Relaxed structures: In0.5Ga0.5As0.9375P0.0625/InAs0.125P0.875 on InP(001)

Each layer is strained to the substrate's lattice, and an alloy is one quasirandom cell.

A superlattice of the two layers (As27Ga10In38P21), relaxed in r2SCAN:
96
Lattice="8.3226 0 0 0 8.3226 0 0 0 35.2715" pbc="T T T"
In 0.012 4.179 0.726
Ga 4.156 4.228 0.716
In 0.028 8.302 0.708
In 4.143 8.262 0.745
As 6.134 4.174 2.138
As 6.256 0.003 2.245
As 2.194 4.257 2.199
As 2.076 8.225 2.33
In 2.13 2.119 3.729
In 6.189 2.123 3.74
Ga 2.117 6.2 3.707
In 6.217 6.213 3.744
As 0.118 6.136 5.124
As 0.001 2.193 5.226
As 4.051 6.241 5.226
As 4.156 2.077 5.373
Ga 0.04 4.197 6.609
Ga 4.127 4.208 6.636
In 0.036 8.295 6.613
Ga 4.118 8.272 6.651
As 6.253 4.274 7.914
As 2.075 4.172 8.023
As 6.144 8.209 8.023
As 2.174 8.32 8.133
Ga 2.115 2.12 9.413
In 6.205 2.116 9.406
Ga 2.063 6.211 9.43
Ga 6.257 6.204 9.421
P 0.001 6.237 10.664
As 0.108 2.077 10.784
As 4.156 6.137 10.781
As 4.048 2.194 10.905
In 0.041 4.24 12.237
In 0.044 8.235 12.24
Ga 4.11 4.212 12.299
In 4.121 8.285 12.284
As 6.154 4.174 13.64
As 6.257 -0.001 13.75
As 2.159 4.283 13.797
As 2.071 8.203 13.885
In 6.233 2.123 15.245
In 2.086 2.103 15.273
Ga 2.103 6.221 15.311
In 6.218 6.21 15.257
As 0.08 6.203 16.699
As 4.171 2.095 16.825
As 8.31 2.116 16.805
As 4.08 6.226 16.76
In 4.191 8.304 18.33
In 8.295 8.287 18.268
In 0.014 4.196 18.363
In 4.147 4.178 18.38
P 2.072 4.176 19.848
P 6.25 4.19 19.816
As 2.062 8.309 19.824
P 6.263 8.29 19.797
In 6.288 2.075 21.237
In 2.033 2.115 21.314
In 6.247 6.244 21.318
In 2.077 6.209 21.362
As 4.18 2.082 22.776
P 8.302 2.085 22.79
P 4.173 6.237 22.796
P 8.312 6.237 22.803
In 8.32 0.001 24.255
In 4.169 4.194 24.297
In 8.314 4.159 24.263
In 4.163 8.286 24.29
P 2.071 4.164 25.736
P 6.252 4.165 25.739
P 2.071 8.317 25.732
P 6.251 8.316 25.735
In 2.077 2.076 27.195
In 6.246 2.082 27.185
In 2.072 6.244 27.204
In 6.251 6.238 27.195
P 4.168 2.084 28.644
P 8.316 2.077 28.661
P 4.169 6.235 28.65
P 8.315 6.243 28.664
In 4.207 0.002 30.095
In 4.168 4.156 30.119
In 8.316 4.163 30.117
In 8.28 8.318 30.126
P 2.078 4.166 31.565
P 6.245 4.156 31.587
As 2.096 8.314 31.614
P 6.228 8.322 31.629
In 2.059 2.14 33.076
In 6.26 2.097 33.079
In 2.099 6.177 33.103
In 6.225 6.218 33.072
P 8.317 6.232 34.513
P 0.009 2.086 34.553
As 4.149 2.179 34.632
P 4.169 6.143 34.587
